Relaxed structures from a DFT study of these cases:
- a 2-atom Nb cluster on Ru(0001)
- a single Nb adatom on Ru(0001)
- a 3-atom Nb cluster on Ru(0001)
- a 4-atom Nb cluster on Ru(0001)
- a 5-atom Nb cluster on Ru(0001)
- a 6-atom Nb cluster on Ru(0001)

They can include metastable forms and reference structures, such as a clean host or a free molecule. Learned potentials proposed many of the starting structures, and made any amorphous part.

A slab (Nb6Ru64), relaxed in RPBE with the first 32 atoms held:
70
Lattice="10.9376 0 0 5.4688 9.4723 0 0 0 25.2491" pbc="T T F"
Ru 0 0 2.028
Ru 2.735 0 2.028
Ru 5.469 0 2.028
Ru 8.203 0 2.028
Ru 1.367 2.368 2.028
Ru 4.102 2.368 2.028
Ru 6.837 2.368 2.028
Ru 9.57 2.368 2.028
Ru 2.735 4.737 2.028
Ru 5.469 4.737 2.028
Ru 8.203 4.737 2.028
Ru 10.937 4.737 2.028
Ru 4.102 7.104 2.028
Ru 6.836 7.104 2.028
Ru 9.57 7.104 2.028
Ru 12.305 7.104 2.028
Ru 2.735 1.579 4.185
Ru 5.469 1.579 4.185
Ru 8.203 1.579 4.185
Ru 10.937 1.579 4.185
Ru 4.102 3.947 4.185
Ru 6.836 3.947 4.185
Ru 9.57 3.947 4.185
Ru 12.305 3.947 4.185
Ru 5.469 6.315 4.185
Ru 8.203 6.315 4.185
Ru 10.937 6.315 4.185
Ru 13.672 6.315 4.185
Ru 6.837 8.683 4.185
Ru 9.57 8.683 4.185
Ru 12.305 8.683 4.185
Ru 15.039 8.683 4.185
Ru 0.003 0.001 6.302
Ru 2.76 0.004 6.316
Ru 1.385 2.363 6.304
Ru 4.091 2.369 6.311
Ru 6.851 2.382 6.31
Ru 9.559 2.363 6.317
Ru 2.74 4.733 6.304
Ru 5.482 4.748 6.316
Ru 8.19 4.739 6.321
Ru 10.932 4.766 6.301
Ru 6.841 7.097 6.302
Ru 9.567 7.103 6.339
Ru 12.311 7.103 6.333
Ru 15.038 7.105 6.297
Ru 10.921 9.464 6.312
Ru 13.668 9.462 6.321
Ru 5.571 1.507 8.448
Ru 8.223 1.579 8.444
Ru 10.953 1.576 8.425
Ru 10.946 6.332 8.447
Ru 12.286 8.678 8.424
Ru 9.634 3.902 8.475
Ru 12.231 3.916 8.453
Ru 4.125 3.961 8.548
Ru 5.463 6.312 8.521
Ru 6.836 8.742 8.5
Ru 9.583 8.681 8.455
Ru 15.037 8.748 8.505
Ru 2.702 1.57 8.626
Ru 8.268 6.325 8.591
Ru 13.622 6.315 8.571
Ru 6.791 3.894 8.654
Nb 4.333 2.128 10.362
Nb 8.295 4.514 10.397
Nb 13.474 4.548 10.426
Nb 7.031 7.449 10.456
Nb 14.762 7.43 10.476
Nb 5.399 5.155 10.729

A slab (Nb6Ru64), relaxed in PBEsol with the first 32 atoms held:
70
Lattice="10.7644 0 0 5.3822 9.3222 0 0 0 24.8492" pbc="T T F"
Ru 0 0 1.996
Ru 2.692 0 1.996
Ru 5.382 0 1.996
Ru 8.073 0 1.996
Ru 1.345 2.33 1.996
Ru 4.037 2.33 1.996
Ru 6.728 2.33 1.996
Ru 9.419 2.33 1.996
Ru 2.692 4.662 1.996
Ru 5.382 4.662 1.996
Ru 8.073 4.662 1.996
Ru 10.764 4.662 1.996
Ru 4.037 6.992 1.996
Ru 6.728 6.992 1.996
Ru 9.419 6.992 1.996
Ru 12.11 6.992 1.996
Ru 2.692 1.554 4.119
Ru 5.382 1.554 4.119
Ru 8.073 1.554 4.119
Ru 10.764 1.554 4.119
Ru 4.037 3.884 4.119
Ru 6.728 3.884 4.119
Ru 9.419 3.884 4.119
Ru 12.11 3.884 4.119
Ru 5.382 6.215 4.119
Ru 8.073 6.215 4.119
Ru 10.764 6.215 4.119
Ru 13.456 6.215 4.119
Ru 6.728 8.546 4.119
Ru 9.419 8.546 4.119
Ru 12.11 8.546 4.119
Ru 14.801 8.546 4.119
Ru 0.003 0.002 6.207
Ru 2.716 0.004 6.224
Ru 1.362 2.326 6.209
Ru 4.026 2.331 6.215
Ru 6.743 2.342 6.214
Ru 9.41 2.326 6.221
Ru 2.696 4.658 6.206
Ru 5.394 4.674 6.217
Ru 8.06 4.663 6.226
Ru 10.758 4.689 6.205
Ru 4.036 6.993 6.202
Ru 6.732 6.985 6.209
Ru 9.416 6.991 6.241
Ru 12.115 6.991 6.236
Ru 10.75 9.313 6.215
Ru 13.451 9.314 6.226
Ru 5.478 1.482 8.314
Ru 8.092 1.558 8.321
Ru 10.777 1.55 8.3
Ru 9.478 3.843 8.343
Ru 12.04 3.856 8.321
Ru 10.771 6.231 8.323
Ru 9.431 8.543 8.328
Ru 12.094 8.539 8.301
Ru 4.062 3.903 8.401
Ru 5.376 6.213 8.379
Ru 8.134 6.221 8.444
Ru 13.406 6.21 8.421
Ru 6.731 8.607 8.363
Ru 14.801 8.611 8.368
Ru 2.66 1.551 8.48
Ru 6.675 3.834 8.494
Nb 4.281 2.118 10.212
Nb 8.143 4.424 10.243
Nb 13.262 4.469 10.279
Nb 6.912 7.308 10.294
Nb 14.516 7.296 10.314
Nb 5.311 5.056 10.581

A slab (Nb6Ru64), relaxed in RPBE with the first 32 atoms held:
70
Lattice="10.9376 0 0 5.4688 9.4723 0 0 0 25.2491" pbc="T T F"
Ru 0 0 2.028
Ru 2.735 0 2.028
Ru 5.469 0 2.028
Ru 8.203 0 2.028
Ru 1.367 2.368 2.028
Ru 4.102 2.368 2.028
Ru 6.837 2.368 2.028
Ru 9.57 2.368 2.028
Ru 2.735 4.737 2.028
Ru 5.469 4.737 2.028
Ru 8.203 4.737 2.028
Ru 10.937 4.737 2.028
Ru 4.102 7.104 2.028
Ru 6.836 7.104 2.028
Ru 9.57 7.104 2.028
Ru 12.305 7.104 2.028
Ru 2.735 1.579 4.185
Ru 5.469 1.579 4.185
Ru 8.203 1.579 4.185
Ru 10.937 1.579 4.185
Ru 4.102 3.947 4.185
Ru 6.836 3.947 4.185
Ru 9.57 3.947 4.185
Ru 12.305 3.947 4.185
Ru 5.469 6.315 4.185
Ru 8.203 6.315 4.185
Ru 10.937 6.315 4.185
Ru 13.672 6.315 4.185
Ru 6.837 8.683 4.185
Ru 9.57 8.683 4.185
Ru 12.305 8.683 4.185
Ru 15.039 8.683 4.185
Ru 2.744 0.006 6.338
Ru 5.46 0.01 6.305
Ru 4.106 2.356 6.305
Ru 6.834 2.367 6.286
Ru 9.581 2.379 6.29
Ru 12.3 2.37 6.314
Ru 5.464 4.742 6.314
Ru 8.218 4.74 6.29
Ru 10.937 4.736 6.317
Ru 13.658 4.744 6.31
Ru 6.826 7.089 6.333
Ru 9.569 7.099 6.315
Ru 12.304 7.089 6.31
Ru 13.674 9.466 6.315
Ru 16.388 9.471 6.333
Ru 15.036 7.103 6.355
Ru 2.731 1.581 8.433
Ru 4.075 3.956 8.445
Ru 13.665 6.311 8.436
Ru 6.836 8.683 8.412
Ru 9.571 8.679 8.433
Ru 12.299 8.656 8.445
Ru 8.199 1.529 8.488
Ru 10.988 1.527 8.461
Ru 12.359 3.896 8.543
Ru 6.791 3.968 8.488
Ru 5.457 6.325 8.451
Ru 8.184 6.384 8.461
Ru 10.921 6.387 8.544
Ru 15.042 8.668 8.451
Ru 9.543 3.931 8.568
Ru 5.466 1.577 8.711
Nb 11.232 4.906 10.376
Nb 9.585 2.216 10.515
Nb 8.079 4.824 10.515
Nb 6.995 0.724 10.559
Nb 5.492 3.327 10.559
Nb 7.529 2.768 12.118

A slab (Nb6Ru64), relaxed in PBEsol with the first 32 atoms held:
70
Lattice="10.7644 0 0 5.3822 9.3222 0 0 0 24.8492" pbc="T T F"
Ru 0 0 1.996
Ru 2.692 0 1.996
Ru 5.382 0 1.996
Ru 8.073 0 1.996
Ru 1.345 2.33 1.996
Ru 4.037 2.33 1.996
Ru 6.728 2.33 1.996
Ru 9.419 2.33 1.996
Ru 2.692 4.662 1.996
Ru 5.382 4.662 1.996
Ru 8.073 4.662 1.996
Ru 10.764 4.662 1.996
Ru 4.037 6.992 1.996
Ru 6.728 6.992 1.996
Ru 9.419 6.992 1.996
Ru 12.11 6.992 1.996
Ru 2.692 1.554 4.119
Ru 5.382 1.554 4.119
Ru 8.073 1.554 4.119
Ru 10.764 1.554 4.119
Ru 4.037 3.884 4.119
Ru 6.728 3.884 4.119
Ru 9.419 3.884 4.119
Ru 12.11 3.884 4.119
Ru 5.382 6.215 4.119
Ru 8.073 6.215 4.119
Ru 10.764 6.215 4.119
Ru 13.456 6.215 4.119
Ru 6.728 8.546 4.119
Ru 9.419 8.546 4.119
Ru 12.11 8.546 4.119
Ru 14.801 8.546 4.119
Ru 2.7 0.005 6.241
Ru 5.373 0.008 6.209
Ru 4.039 2.319 6.209
Ru 6.725 2.329 6.189
Ru 9.429 2.34 6.193
Ru 12.106 2.332 6.218
Ru 5.376 4.668 6.215
Ru 8.087 4.666 6.193
Ru 10.764 4.661 6.222
Ru 13.443 4.668 6.214
Ru 6.718 6.978 6.237
Ru 9.418 6.988 6.218
Ru 12.11 6.978 6.214
Ru 13.458 9.314 6.215
Ru 16.13 9.321 6.237
Ru 14.798 6.99 6.258
Ru 8.07 1.512 8.339
Ru 10.811 1.506 8.332
Ru 2.688 1.555 8.307
Ru 4.01 3.894 8.32
Ru 6.69 3.903 8.339
Ru 5.372 6.223 8.328
Ru 13.447 6.21 8.311
Ru 8.055 6.279 8.332
Ru 6.728 8.546 8.289
Ru 9.418 8.543 8.307
Ru 12.105 8.518 8.32
Ru 14.803 8.532 8.328
Ru 12.161 3.835 8.401
Ru 9.389 3.867 8.413
Ru 10.747 6.285 8.403
Ru 5.381 1.553 8.546
Nb 11.036 4.818 10.221
Nb 6.888 0.707 10.389
Nb 9.44 2.178 10.355
Nb 5.403 3.282 10.389
Nb 7.952 4.756 10.355
Nb 7.411 2.724 11.908
